Relaxed point defects in Cu2ZnSiS4 (Pc)

Each is one defect in a periodic cell, named by the atoms that it adds and removes. Nearby atoms may have rearranged, and its site needn't be the most stable one. Unless it was free, the lattice is the bulk crystal's, which may come from another functional.

Cu in place of one S atom (Cu17S31Si8Zn8, charge -1), loosely relaxed in r2SCAN+rVV10:
64
Lattice="-6.0924 6.3426 7.3371 6.0924 6.3426 -7.3371 -6.0949 6.3426 -7.3427" pbc="T T T"
Cu -1.997 13.263 -10.135
Cu -3.381 15.028 -9.499
S 0.765 8.384 -9.25
Zn 0.079 10.614 -9.291
S -2.31 10.754 -9.279
Cu -3.073 8.537 -9.24
Cu 3.053 8.359 -9.071
S -2.289 13.651 -7.611
S -2.304 7.311 -7.427
Si -3.019 11.631 -7.44
S -5.163 17.949 -7.356
Cu -0.032 7.33 -7.321
S -5.153 11.555 -7.327
S 0.912 11.566 -7.344
Cu -6.109 13.617 -7.293
S 3.752 7.32 -7.154
S -2.299 10.67 -5.667
Zn -3.132 8.45 -5.555
Zn -3.008 14.777 -5.647
Cu -6.174 10.542 -5.521
Cu -0.043 10.605 -5.52
S -5.341 14.774 -5.467
Cu -6.096 16.948 -5.52
S -5.409 8.387 -5.356
S 0.668 8.443 -5.435
Zn 2.965 8.003 -4.659
Cu 2.758 5.336 -3.944
S -5.11 5.329 -3.764
S -5.334 11.78 -3.761
S 0.779 11.82 -3.752
Cu -2.89 5.315 -3.684
S 0.563 5.438 -3.716
S -2.218 7.488 -3.661
Si -0.102 7.487 -3.712
Cu -3.061 11.777 -3.742
S -8.193 13.829 -3.672
Si -6.047 13.786 -3.696
S -2.124 13.864 -3.687
Si -6.046 7.287 -3.536
S 0.746 2.054 -1.897
S -5.174 8.449 -1.863
S 0.541 8.441 -1.886
S -8.406 10.629 -1.853
Zn -6.047 10.568 -1.897
Zn -0.015 10.702 -1.898
Zn -0.03 4.243 -1.824
Cu -2.955 8.511 -1.764
S -2.325 10.71 -1.809
S -2.33 4.21 -1.734
Cu -6.083 7.34 -0.066
Si -9.119 11.631 -0.089
S -2.272 7.18 -0.017
S -5.159 11.607 -0.022
Si -3.012 11.68 -0.026
Cu -0.064 0.991 0.073
Si -3.028 5.163 0.058
S -8.358 10.634 1.649
S -2.272 10.624 1.713
S -2.346 4.132 1.784
Zn -3.035 8.408 1.769
Cu -6.099 10.582 1.754
S -5.367 8.437 1.87
Cu -3.027 5.399 3.574
Si -6.068 7.471 3.643

Cu in place of one S atom (Cu17S31Si8Zn8, charge -3), relaxed in r2SCAN+rVV10:
64
Lattice="-6.0924 6.3426 7.3371 6.0924 6.3426 -7.3371 -6.0949 6.3426 -7.3427" pbc="T T T"
S -2.064 13.742 -11.064
S 0.87 8.577 -9.333
Zn -0.012 10.726 -9.244
Cu -3.151 14.519 -9.245
S -2.322 10.696 -9.128
Cu 3.125 8.431 -9.045
Cu -2.981 8.499 -8.765
Cu -1.859 6.839 -7.505
S 3.761 7.045 -7.372
S -2.257 13.626 -7.367
Cu 0.029 8.125 -7.276
S -5.123 11.573 -7.31
Si -2.975 11.637 -7.329
S 0.957 11.627 -7.333
S -5.303 17.749 -7.345
Zn -2.702 8.532 -6.223
Zn 3.162 8.359 -5.633
S -5.283 8.413 -5.49
Cu -6.046 10.567 -5.472
Cu -0.055 10.693 -5.524
S -2.302 10.757 -5.522
Zn -3.095 14.62 -5.446
S -5.426 14.671 -5.4
Cu -6.062 16.864 -5.407
S 0.869 8.605 -5.27
S -2.124 7.486 -3.917
S 0.738 5.408 -3.79
Cu 3.01 5.341 -3.726
Cu -2.988 5.385 -3.69
S -5.259 5.506 -3.715
Si -0.016 7.413 -3.714
Si -6.022 7.504 -3.723
Cu -9.096 11.672 -3.673
Cu -3.107 11.712 -3.568
S -5.371 11.762 -3.612
Si -6.092 13.764 -3.588
S -2.079 13.775 -3.565
S -8.234 13.787 -3.404
Cu -3.04 8.375 -1.998
Zn 0.008 10.537 -1.95
Zn 0.075 4.27 -1.87
S 0.697 8.282 -1.898
S -5.334 8.49 -1.924
S -8.607 10.326 -1.867
S -2.241 10.501 -1.857
S 0.799 2.053 -1.85
S -2.276 4.285 -1.773
Zn -6.305 10.668 -1.698
Si -9.236 11.461 -0.083
Cu -0.053 0.87 0.047
Si -2.988 5.27 -0.012
S -2.329 7.291 -0.03
Cu -0.064 7.269 0.032
Cu -6.06 7.39 -0.002
Si -3.322 11.272 -0.004
S -5.988 12.113 0.015
S -2.241 4.285 1.733
Cu -6.306 10.63 1.72
S -8.579 10.44 1.775
S -5.366 8.513 1.917
S -2.192 10.534 1.853
Zn -3.013 8.415 1.956
S -5.27 5.503 3.611
Si -6.04 7.483 3.687

Cu in place of one S atom (Cu17S31Si8Zn8, charge -2, atomic moments summing to 0.5 μB), relaxed in r2SCAN+rVV10:
64
Lattice="-6.0924 6.3426 7.3371 6.0924 6.3426 -7.3371 -6.0949 6.3426 -7.3427" pbc="T T T"
S 0.883 11.732 -11.065
Cu -2.119 13.68 -10.07
Cu -3.578 15.514 -10.066
S 0.756 8.38 -9.258
Zn 0.017 10.616 -9.277
Cu -3.091 8.413 -9.199
S -2.343 10.573 -9.227
Cu 3.047 8.357 -9.099
S -2.252 13.58 -7.669
Si -2.995 11.575 -7.452
Cu -6.156 7.331 -7.252
S -2.312 7.305 -7.346
Cu -0.043 7.317 -7.347
S -5.137 11.54 -7.329
S 0.934 11.556 -7.35
Cu -6.061 13.617 -7.299
S -5.161 17.941 -7.312
S 3.751 7.308 -7.178
Zn -2.982 14.726 -5.728
S -2.296 10.658 -5.642
S 0.636 8.418 -5.465
Zn -3.142 8.454 -5.503
Cu -6.173 10.539 -5.531
Cu -0.032 10.592 -5.527
S -5.333 14.765 -5.45
Cu -6.116 16.935 -5.484
S -5.416 8.389 -5.338
Zn 2.978 7.906 -4.796
Cu 2.959 5.464 -3.825
Cu -2.98 5.298 -3.679
S 0.666 5.43 -3.718
S -2.199 7.437 -3.653
Si -0.077 7.45 -3.722
S -5.335 11.756 -3.748
Cu -3.065 11.769 -3.725
S 0.769 11.807 -3.744
S -8.201 13.771 -3.677
Si -6.053 13.76 -3.693
S -2.13 13.856 -3.713
Si -6.156 7.373 -3.479
S 0.723 2.038 -1.887
Zn -0.012 4.264 -1.856
S 0.577 8.434 -1.914
Zn -6.029 10.527 -1.872
Zn 0.01 10.689 -1.865
S -2.32 4.209 -1.767
S -5.117 8.435 -1.816
Cu -2.904 8.51 -1.779
S -8.371 10.671 -1.766
S -2.308 10.711 -1.793
Si -3.002 5.18 0.022
S -2.232 7.19 -0.034
Cu -6.063 7.323 -0.031
Si -9.112 11.646 -0.01
S -5.155 11.597 -0.003
Si -3.01 11.651 0.003
S -2.341 4.136 1.729
S -8.372 10.608 1.71
S -2.289 10.598 1.737
Zn -3.023 8.393 1.768
Cu -6.11 10.592 1.79
S -5.361 8.434 1.888
Cu -3.033 5.3 3.585
Si -6.078 7.461 3.649

Cu in place of one Si atom (Cu17S32Si7Zn8, charge -3), relaxed in r2SCAN+rVV10:
64
Lattice="-6.0924 6.3426 7.3371 6.0924 6.3426 -7.3371 -6.0949 6.3426 -7.3427" pbc="T T T"
S 0.802 11.679 -11.091
S -2.228 13.791 -10.965
Zn 0.044 10.645 -9.314
Cu -3.065 8.424 -9.16
S 0.747 8.378 -9.238
Cu 3.01 8.417 -9.151
Cu -3.163 14.767 -9.207
S -2.321 10.588 -9.114
S -2.271 7.23 -7.371
S 3.817 7.255 -7.352
Si -3.011 11.599 -7.364
S -2.274 13.598 -7.407
Cu -6.089 7.334 -7.331
Cu -0.014 7.327 -7.333
S -5.147 11.609 -7.347
S 0.921 11.56 -7.331
S -5.164 17.911 -7.314
Zn -3.166 8.436 -5.553
S -5.368 8.495 -5.56
S -2.29 10.644 -5.586
Zn -3.039 14.746 -5.562
Cu -6.126 10.592 -5.537
Cu -0.034 10.623 -5.502
Cu -6.121 16.901 -5.487
Zn 3.015 8.363 -5.424
S 0.665 8.451 -5.44
S -5.363 14.728 -5.449
Cu -3.075 5.313 -3.667
S 0.715 5.439 -3.706
Cu 3 5.4 -3.668
Cu -6.079 7.449 -3.683
S -2.17 7.448 -3.658
Si -0.046 7.448 -3.683
Cu -9.133 11.715 -3.677
S -5.356 11.749 -3.698
Cu -3.078 11.729 -3.679
S 0.774 11.799 -3.709
S -8.199 13.806 -3.661
Si -6.049 13.753 -3.671
S -2.108 13.813 -3.651
S 0.76 2.057 -1.915
S 0.682 8.432 -1.909
Zn 0.007 4.265 -1.843
S -5.3 8.428 -1.801
Cu -3.088 8.477 -1.807
Zn -6.06 10.496 -1.814
S -8.43 10.585 -1.785
S -2.317 10.632 -1.775
Zn -0.002 10.65 -1.847
S -2.309 4.235 -1.749
S -2.268 7.224 -0.051
Si -3.039 5.231 0.005
Cu -6.09 7.339 -0.01
Cu -0.01 7.318 0.001
Si -9.118 11.578 -0.034
S -5.153 11.616 0.039
Si -3.021 11.607 0.001
S -8.369 10.603 1.726
S -2.305 4.268 1.757
Zn -3.031 8.413 1.775
Cu -6.11 10.589 1.821
S -2.296 10.613 1.756
S -5.363 8.427 1.901
Si -6.057 7.459 3.659

Cu in place of one Si atom (Cu17S32Si7Zn8, charge -2, atomic moments summing to 0.9 μB), relaxed in r2SCAN+rVV10:
64
Lattice="-6.0924 6.3426 7.3371 6.0924 6.3426 -7.3371 -6.0949 6.3426 -7.3427" pbc="T T T"
S 0.829 11.718 -11.068
S -2.242 13.823 -10.969
Zn 0.048 10.648 -9.284
Cu -3.065 8.431 -9.165
S 0.747 8.388 -9.243
Cu 3.01 8.422 -9.156
Cu -3.157 14.776 -9.187
S -2.314 10.594 -9.108
S -2.267 7.229 -7.384
S 3.806 7.252 -7.361
Si -3.013 11.593 -7.353
S -2.278 13.593 -7.395
Cu -0.007 7.317 -7.339
S -5.154 11.608 -7.335
S 0.923 11.558 -7.318
Cu -6.099 13.668 -7.336
S -5.166 17.91 -7.314
Zn -3.149 8.421 -5.566
S -5.369 8.471 -5.589
S -2.296 10.628 -5.581
Zn -3.038 14.746 -5.551
Zn 3 8.377 -5.451
Cu -6.123 10.576 -5.537
Cu -0.039 10.618 -5.496
Cu -6.101 16.918 -5.462
S 0.662 8.446 -5.447
S -5.367 14.748 -5.437
Cu -3.052 5.326 -3.674
S 0.728 5.446 -3.708
Cu 3.015 5.408 -3.653
Si -0.037 7.449 -3.684
Cu -6.096 7.456 -3.714
S -2.165 7.452 -3.658
Cu -9.135 11.714 -3.674
S -5.349 11.747 -3.705
Cu -3.073 11.726 -3.679
S 0.773 11.795 -3.707
S -8.206 13.803 -3.659
Si -6.06 13.753 -3.668
S -2.111 13.808 -3.648
S 0.761 2.066 -1.922
S 0.684 8.428 -1.907
Zn -0.009 10.642 -1.853
S -2.31 4.239 -1.75
Zn 0.008 4.272 -1.848
S -5.317 8.38 -1.813
Cu -3.102 8.467 -1.816
Zn -6.068 10.487 -1.832
S -8.43 10.583 -1.782
S -2.327 10.616 -1.775
Cu -0.007 0.979 -0.018
Si -3.033 5.234 0.006
S -2.27 7.231 -0.043
Cu -6.09 7.331 0.008
Si -9.117 11.58 -0.029
S -5.162 11.592 0.02
Si -3.026 11.601 -0.004
S -8.371 10.604 1.733
S -2.304 4.268 1.76
Zn -3.03 8.422 1.785
Cu -6.108 10.595 1.824
S -2.286 10.629 1.762
S -5.364 8.431 1.9
Si -6.061 7.455 3.657

Zn in place of one S atom (Cu16S31Si8Zn9, charge -2), relaxed in r2SCAN+rVV10:
64
Lattice="-6.0924 6.3426 7.3371 6.0924 6.3426 -7.3371 -6.0949 6.3426 -7.3427" pbc="T T T"
S 0.789 11.818 -11.06
S -2.127 13.762 -11.017
S 0.915 8.547 -9.336
Zn 0.01 10.68 -9.213
Cu -3.19 14.627 -9.214
Cu 3.157 8.467 -9.087
S -2.302 10.761 -9.139
Cu -3.102 8.667 -8.783
Zn -1.866 7.064 -7.521
Cu 0.333 7.535 -7.406
S -2.304 13.66 -7.358
S 3.849 7.15 -7.347
Cu -6.054 7.194 -7.312
S -5.144 11.582 -7.31
S 0.935 11.594 -7.306
Si -2.99 11.655 -7.321
S -5.259 17.736 -7.315
Zn -3.142 8.647 -6.305
Zn 3.115 8.429 -5.544
Cu -6.103 10.617 -5.475
Cu -0.044 10.637 -5.483
S -2.296 10.743 -5.534
S -5.419 8.444 -5.447
S 0.818 8.512 -5.42
S -5.462 14.695 -5.417
Zn -3.126 14.666 -5.44
Cu -6.135 16.881 -5.426
S -2.166 7.529 -3.976
S 0.708 5.423 -3.775
Si -0.056 7.43 -3.78
Cu -3.024 5.432 -3.709
Cu 2.965 5.379 -3.718
Si -6.08 7.471 -3.689
S 0.788 11.793 -3.689
Cu -9.123 11.724 -3.598
Cu -3.124 11.708 -3.599
S -5.387 11.782 -3.622
Si -6.104 13.791 -3.581
S -2.112 13.754 -3.58
S -8.25 13.846 -3.382
Cu -3.067 8.318 -2.015
S 0.656 8.328 -1.96
S 0.75 2.057 -1.883
Zn 0.04 4.28 -1.865
S -5.347 8.42 -1.907
Zn -0.032 10.557 -1.892
S -2.301 4.315 -1.775
S -8.519 10.405 -1.795
S -2.344 10.517 -1.787
Zn -6.224 10.626 -1.759
Si -3.017 5.274 -0.003
Cu -6.113 7.338 -0.002
S -2.328 7.289 -0.046
Cu -0.055 7.28 -0.009
Si -9.166 11.503 0.003
Si -3.031 11.472 0.009
S -5.16 11.648 0.032
S -2.285 4.331 1.771
S -8.462 10.466 1.801
Cu -6.201 10.558 1.766
S -2.294 10.551 1.81
Zn -3.027 8.339 1.935
S -5.361 8.421 1.906
Si -6.072 7.442 3.68

Zn in place of one S atom (Cu16S31Si8Zn9, charge -4), loosely relaxed in r2SCAN+rVV10:
64
Lattice="-6.0924 6.3426 7.3371 6.0924 6.3426 -7.3371 -6.0949 6.3426 -7.3427" pbc="T T T"
S 0.707 11.705 -10.972
S -2.165 13.754 -10.968
Cu -3.13 8.425 -9.15
Cu 2.961 8.487 -9.174
S -2.411 10.612 -9.151
Cu -3.157 14.762 -9.218
S 0.727 8.548 -9.072
Zn -0.08 10.635 -9.133
S -2.091 7.137 -7.526
S 3.803 7.172 -7.5
Si -3.031 11.596 -7.361
S -5.175 11.682 -7.442
S -2.374 13.627 -7.365
Cu -5.946 7.553 -7.26
S 0.869 11.614 -7.267
S -5.16 18.023 -7.297
Cu 0.164 7.358 -7.205
Cu -6.156 13.72 -7.195
Zn -3.111 8.32 -5.845
Cu -6.429 10.756 -5.835
S -2.145 10.584 -5.738
Zn -3.195 14.757 -5.507
Cu -6.143 16.946 -5.504
Cu 0.096 10.522 -5.436
S 0.876 8.415 -5.332
S -5.455 14.771 -5.304
Zn -5.25 8.669 -5.239
S -5.1 10.732 -4.068
Cu -3.036 11.6 -3.841
Cu 2.974 5.377 -3.715
S 0.704 5.453 -3.749
S -2.142 7.492 -3.742
Si -0.021 7.488 -3.692
S -2.216 13.742 -3.65
S -8.272 13.925 -3.669
Cu -3.115 5.421 -3.65
S 0.707 11.812 -3.643
Cu -9.205 11.873 -3.569
Si -6.05 7.436 -3.507
Si -6.038 13.542 -3.429
Zn -6.045 10.524 -2.036
S 0.697 2.113 -1.923
Zn -0.041 4.308 -1.901
Cu -3.167 8.381 -1.898
S 0.681 8.416 -1.856
S -2.36 4.303 -1.752
S -2.345 10.534 -1.809
S -8.443 10.559 -1.822
Zn -0.033 10.624 -1.775
S -5.417 8.288 -1.609
S -2.324 7.304 -0.064
S -5.204 11.528 -0.087
Si -9.105 11.58 -0.062
Si -3.063 11.579 -0.087
Si -3.094 5.314 0.011
Cu -6.24 7.284 0.209
Zn -1.54 2.137 1.67
S -8.446 10.611 1.741
S -2.332 10.644 1.703
S -2.523 4.406 1.804
Zn -3.104 8.446 1.808
Cu -6.187 10.649 1.771
S -5.446 8.475 1.963
Si -6.157 7.452 3.691

Zn in place of one S atom (Cu16S31Si8Zn9, charge -1, atomic moments summing to 0.5 μB), relaxed in r2SCAN+rVV10:
64
Lattice="-6.0924 6.3426 7.3371 6.0924 6.3426 -7.3371 -6.0949 6.3426 -7.3427" pbc="T T T"
S 0.781 11.795 -11.074
S -2.111 13.763 -11.037
S 0.839 8.513 -9.306
Zn -0.001 10.688 -9.209
Cu -3.177 14.626 -9.236
Cu 3.089 8.465 -9.093
S -2.314 10.765 -9.134
Cu -3.111 8.669 -8.795
Zn -1.903 7.11 -7.476
S 3.838 7.165 -7.355
Cu 0.417 7.439 -7.38
S -2.3 13.679 -7.367
Cu -6.061 7.212 -7.31
S -5.152 11.59 -7.316
S 0.927 11.588 -7.305
Si -3.002 11.685 -7.329
S -5.182 17.787 -7.324
Zn -3.123 8.692 -6.224
Zn 3.1 8.439 -5.543
S -5.403 8.451 -5.462
Cu -6.119 10.618 -5.491
Cu -0.053 10.641 -5.483
S -2.305 10.779 -5.534
Cu -6.142 16.902 -5.483
S 0.783 8.504 -5.418
S -5.454 14.718 -5.416
Zn -3.118 14.662 -5.441
S -2.172 7.532 -3.952
S 0.714 5.43 -3.758
Si -0.062 7.429 -3.755
Cu -3.033 5.433 -3.703
Cu 2.976 5.385 -3.724
Si -6.065 7.451 -3.709
S 0.779 11.781 -3.678
Cu -9.131 11.728 -3.613
Cu -3.117 11.73 -3.588
S -5.379 11.783 -3.649
Si -6.113 13.783 -3.611
S -2.109 13.773 -3.568
S -8.256 13.847 -3.395
Cu -3.061 8.325 -1.992
S 0.669 8.338 -1.952
S 0.746 2.061 -1.866
Zn 0.014 4.28 -1.861
S -5.339 8.393 -1.922
Zn -0.021 10.563 -1.862
S -2.323 4.307 -1.779
S -8.489 10.399 -1.828
S -2.344 10.527 -1.78
Zn -6.19 10.576 -1.824
Si -3.027 5.275 -0.007
Cu -6.113 7.333 0
S -2.324 7.288 -0.04
Cu -0.054 7.296 -0.003
Si -9.083 11.455 -0.019
Si -3.026 11.496 0.002
S -5.166 11.557 0.027
S -2.295 4.33 1.767
S -8.445 10.466 1.808
Cu -6.187 10.539 1.81
S -2.305 10.555 1.792
Zn -3.042 8.337 1.927
S -5.369 8.402 1.924
Si -6.068 7.431 3.699

Zn in place of one S atom (Cu16S31Si8Zn9, charge -3, atomic moments summing to 0.7 μB), loosely relaxed in r2SCAN+rVV10:
64
Lattice="-6.0924 6.3426 7.3371 6.0924 6.3426 -7.3371 -6.0949 6.3426 -7.3427" pbc="T T T"
S 0.705 11.739 -10.97
S -2.227 13.714 -10.951
S 0.676 8.22 -9.476
Cu 2.909 8.422 -9.235
Zn -0.033 10.413 -9.241
Cu -3.168 14.777 -9.203
Cu -3.174 8.468 -9.1
S -2.394 10.613 -9.125
S -2.115 7.174 -7.516
S 3.836 7.193 -7.528
Cu 0.148 7.342 -7.371
S -2.358 13.614 -7.366
S 0.91 11.396 -7.315
S -5.187 11.624 -7.279
Si -3.042 11.602 -7.341
Cu -5.669 7.671 -7.103
Zn -3.28 8.383 -5.944
S -2.178 10.55 -5.723
S -5.456 15.028 -5.583
Zn -3.169 14.792 -5.539
Cu -6.175 17.162 -5.539
S 0.864 8.37 -5.442
Cu 0.067 10.484 -5.413
Cu -6.251 11.613 -5.162
Zn -5.392 8.865 -5.093
Si -6.239 13.642 -4.053
S -2.198 7.53 -3.812
Si -0.061 7.49 -3.786
Cu -2.882 11.573 -3.767
Cu 2.905 5.34 -3.665
S 0.643 5.444 -3.694
S -4.904 10.614 -3.732
S 0.734 11.798 -3.657
S -2.203 13.727 -3.699
S -8.383 14.002 -3.68
Cu -3.113 5.446 -3.639
Cu -9.163 11.848 -3.626
Si -6.14 7.429 -3.438
S 0.672 8.41 -1.953
S 0.664 2.129 -1.917
Cu -3.17 8.332 -1.902
S -2.384 4.241 -1.766
Zn -0.065 4.333 -1.805
Zn -6.05 10.342 -1.811
S -8.421 10.569 -1.814
Zn 0.001 10.62 -1.774
S -2.299 10.486 -1.712
S -5.413 8.135 -1.527
S -2.328 7.239 -0.08
Si -9.088 11.598 -0.057
Si -3.057 5.232 0.018
Cu -0.046 7.362 -0.004
S -5.184 11.526 -0.019
Si -3.041 11.592 -0.044
S -11.228 11.765 -0.009
Cu -6.221 7.066 0.265
Zn -1.664 2.077 1.689
Zn -3.136 8.456 1.727
S -8.432 10.641 1.749
S -2.276 4.402 1.811
Cu -6.167 10.614 1.819
S -2.352 10.665 1.753
S -5.464 8.428 1.931
Si -6.142 7.441 3.687

Zn in place of one Si atom (Cu16S32Si7Zn9, charge -2), loosely relaxed in r2SCAN+rVV10:
64
Lattice="-6.0924 6.3426 7.3371 6.0924 6.3426 -7.3371 -6.0949 6.3426 -7.3427" pbc="T T T"
S 0.812 11.638 -11.079
S -2.269 13.799 -10.973
Zn 0.027 10.622 -9.269
Cu -3.07 8.422 -9.161
S 0.748 8.38 -9.239
Cu 3.01 8.418 -9.155
Cu -3.143 14.791 -9.177
S -2.327 10.587 -9.117
S -2.274 7.232 -7.373
S 3.816 7.253 -7.358
Si -3.016 11.595 -7.363
S -2.275 13.594 -7.4
Cu -0.016 7.326 -7.333
S -5.152 11.604 -7.346
S 0.922 11.561 -7.326
S -5.17 17.907 -7.318
S -5.353 8.503 -5.58
S -2.291 10.641 -5.586
Zn -3.041 14.742 -5.551
Zn -3.123 8.433 -5.548
Zn 3.014 8.392 -5.468
Cu -6.128 10.613 -5.53
Cu -0.036 10.619 -5.5
Cu -6.13 16.89 -5.509
S 0.673 8.449 -5.443
S -5.364 14.728 -5.45
Cu -3.05 5.325 -3.669
S 0.722 5.441 -3.708
Cu 3.002 5.378 -3.671
Zn -6.082 7.432 -3.693
S -2.161 7.448 -3.655
Si -0.028 7.449 -3.682
Cu -9.138 11.717 -3.673
Cu -3.068 11.726 -3.677
S -5.343 11.761 -3.705
S 0.773 11.795 -3.71
S -8.205 13.804 -3.656
Si -6.059 13.76 -3.674
S -2.111 13.807 -3.648
S 0.758 2.061 -1.916
S 0.695 8.424 -1.907
Zn -0.005 10.636 -1.856
S -2.315 4.235 -1.753
Zn 0.004 4.267 -1.849
S -5.305 8.455 -1.789
Cu -3.078 8.468 -1.817
S -8.422 10.596 -1.78
Zn -6.063 10.557 -1.821
S -2.32 10.626 -1.774
S -2.272 7.229 -0.051
Cu -0.001 0.979 -0.005
Si -3.035 5.235 0
Cu -6.095 7.326 0.001
Cu -0.013 7.317 -0.001
Si -9.124 11.581 -0.025
S -5.154 11.612 0.044
Si -3.021 11.602 0
S -8.374 10.601 1.73
S -2.303 4.276 1.76
Zn -3.038 8.405 1.784
Cu -6.115 10.587 1.826
S -2.299 10.608 1.757
S -5.368 8.427 1.899
Si -6.061 7.453 3.659

Si in place of one S atom (Cu16S31Si9Zn8, charge -2), relaxed in r2SCAN+rVV10:
64
Lattice="-6.0924 6.3426 7.3371 6.0924 6.3426 -7.3371 -6.0949 6.3426 -7.3427" pbc="T T T"
S 0.748 11.755 -11.009
S -2.157 13.742 -10.938
S 0.744 8.431 -9.196
Cu 3.008 8.45 -9.174
Zn -0.027 10.627 -9.202
Cu -3.091 14.773 -9.168
Cu -3.087 8.392 -9.125
S -2.354 10.574 -9.085
S -2.221 7.219 -7.368
S 3.775 7.207 -7.413
S -2.286 13.599 -7.371
Cu 0.033 7.274 -7.307
S -5.158 11.641 -7.32
Si -3.021 11.588 -7.317
S 0.914 11.577 -7.317
Cu -6.11 13.697 -7.318
S -5.154 17.885 -7.344
Si -5.466 8.554 -5.638
S -2.234 10.63 -5.59
Zn -3.206 8.4 -5.498
Zn 3.149 8.385 -5.494
Cu 0.014 10.566 -5.501
Cu -6.157 10.674 -5.456
Zn -3.062 14.767 -5.537
Cu -6.124 16.986 -5.491
S 0.772 8.403 -5.424
S -5.386 14.808 -5.421
Si -6.052 7.495 -3.802
Cu 3.033 5.334 -3.661
S 0.761 5.403 -3.694
S -2.086 7.443 -3.665
Si 0.03 7.416 -3.668
Cu -9.145 11.737 -3.664
Cu -3.042 11.706 -3.709
S -5.317 11.841 -3.712
S 0.768 11.79 -3.715
S -2.121 13.808 -3.656
Cu -3.078 5.378 -3.649
S -8.206 13.825 -3.641
Si -6.06 13.821 -3.642
S 0.745 2.028 -1.936
S -5.366 8.361 -1.886
Cu -3.11 8.41 -1.867
S 0.748 8.412 -1.908
Zn -6.082 10.54 -1.94
Zn -0.006 10.617 -1.868
Zn 0.024 4.24 -1.807
S -2.315 4.261 -1.754
S -8.42 10.585 -1.793
S -2.336 10.575 -1.8
S -2.284 7.255 -0.055
Cu -0.043 0.935 -0.025
Si -3.045 5.256 0.001
Cu -6.115 7.317 -0.004
S -5.19 11.512 -0.009
Si -9.106 11.599 -0.031
Si -3.056 11.567 -0.042
S -2.3 10.616 1.733
S -2.328 4.318 1.764
Zn -3.039 8.41 1.8
S -8.4 10.623 1.754
Cu -6.141 10.59 1.839
S -5.37 8.429 1.872
Si -6.07 7.449 3.635

Si in place of one Cu atom (Cu15S32Si9Zn8, charge +3), loosely relaxed in r2SCAN+rVV10:
64
Lattice="-6.0924 6.3426 7.3371 6.0924 6.3426 -7.3371 -6.0949 6.3426 -7.3427" pbc="T T T"
S 0.736 11.787 -11.04
S -2.171 13.849 -10.944
Cu -3.109 8.431 -9.19
S 0.747 8.393 -9.246
Cu 3.011 8.411 -9.162
S -2.327 10.587 -9.159
Zn 0.017 10.589 -9.172
Si -3.025 14.754 -9.177
S -2.293 7.199 -7.428
S 3.82 7.233 -7.361
Cu -0.028 7.297 -7.375
Si -3.095 11.498 -7.415
S -5.205 11.569 -7.357
S -2.316 13.66 -7.432
S 0.912 11.601 -7.316
Cu -6.079 13.667 -7.322
S -5.204 17.904 -7.261
Zn -3.025 8.418 -5.563
Zn 2.962 8.475 -5.649
S -2.311 10.666 -5.624
S 0.673 8.451 -5.49
Cu -6.147 10.594 -5.528
Cu -0.056 10.622 -5.517
Cu -6.176 16.924 -5.467
S -5.384 8.444 -5.434
S -5.404 14.784 -5.433
Zn -3.111 14.843 -5.394
Si 0.031 7.375 -3.788
S -5.335 11.779 -3.756
S 0.769 5.41 -3.721
Cu 3.026 5.396 -3.671
Cu -3.071 11.696 -3.67
S 0.767 11.772 -3.724
Si -6.095 13.774 -3.667
Cu -3.077 5.428 -3.633
Si -5.962 7.461 -3.645
S -2.083 7.496 -3.638
S -8.236 13.748 -3.632
S -2.129 13.766 -3.649
S 0.731 2.056 -1.907
Zn -0.063 4.235 -1.879
S -5.304 8.415 -1.875
S 0.883 8.404 -1.914
Zn -5.956 10.624 -1.902
S -2.372 4.248 -1.789
Cu -3.03 8.433 -1.797
S -8.447 10.492 -1.776
S -2.316 10.593 -1.77
Zn -0.021 10.759 -1.846
Cu -0.007 0.978 0.009
Si -3.034 5.263 -0.026
Cu -6.115 7.345 -0.014
S -2.25 7.254 -0.029
S -5.178 11.569 0.023
Si -3.034 11.579 0.003
Si -9.186 11.592 0.095
S -2.303 4.274 1.742
Zn -3.053 8.397 1.829
S -8.377 10.644 1.806
Cu -6.117 10.573 1.827
S -2.326 10.622 1.786
S -5.387 8.424 1.89
Cu -3.053 5.328 3.651
Si -6.079 7.439 3.655

Si in place of one Cu atom (Cu15S32Si9Zn8, charge +2, atomic moments summing to 0.6 μB), loosely relaxed in r2SCAN+rVV10:
64
Lattice="-6.0924 6.3426 7.3371 6.0924 6.3426 -7.3371 -6.0949 6.3426 -7.3427" pbc="T T T"
S 0.709 11.8 -11.037
S -2.215 13.9 -10.832
S 0.754 8.394 -9.26
Cu -3.099 8.416 -9.183
Zn 0.005 10.588 -9.181
Cu 3.017 8.411 -9.15
S -2.331 10.567 -9.145
Si -3.053 14.873 -8.975
S -2.295 7.254 -7.384
Cu -0.027 7.303 -7.378
Si -3.064 11.448 -7.363
S -5.187 11.553 -7.353
S 3.818 7.257 -7.334
S 0.924 11.571 -7.319
S -2.242 13.481 -7.326
Cu -6.078 13.66 -7.345
S -5.162 17.897 -7.318
Zn 2.962 8.448 -5.559
S -2.322 10.571 -5.576
Zn -3.106 8.373 -5.518
S 0.663 8.429 -5.481
Cu -6.147 10.595 -5.528
Cu -0.063 10.598 -5.516
S -5.38 14.793 -5.464
Zn -3.075 14.767 -5.47
Cu -6.141 16.945 -5.501
S -5.448 8.427 -5.411
Si -0.02 7.369 -3.774
S -5.31 11.797 -3.774
Cu -3.101 5.357 -3.696
S 0.754 5.403 -3.731
Cu -3.046 11.703 -3.672
S 0.765 11.774 -3.739
S -8.213 13.819 -3.666
Si -6.074 13.791 -3.697
Cu 3.017 5.428 -3.634
S -2.143 7.433 -3.636
Si -6.044 7.469 -3.608
S -2.12 13.781 -3.639
S 0.785 8.378 -1.97
S 0.74 2.045 -1.904
Zn -0.043 4.232 -1.883
S -5.328 8.434 -1.861
S -8.356 10.733 -1.876
Zn -5.967 10.667 -1.907
Zn -0.008 10.688 -1.872
S -2.361 4.244 -1.806
Cu -3.049 8.434 -1.803
S -2.317 10.598 -1.762
Cu -0.006 0.954 0.006
Si -3.028 5.244 -0.037
S -2.258 7.243 -0.032
Cu -6.073 7.317 0.007
Si -9.13 11.616 0.001
S -5.16 11.577 0.023
Si -3.02 11.599 0.009
S -2.303 4.266 1.732
S -8.387 10.606 1.726
Zn -3.045 8.444 1.801
Cu -6.131 10.573 1.811
S -2.304 10.662 1.796
S -5.374 8.431 1.895
Cu -3.059 5.419 3.57
Si -6.073 7.438 3.655
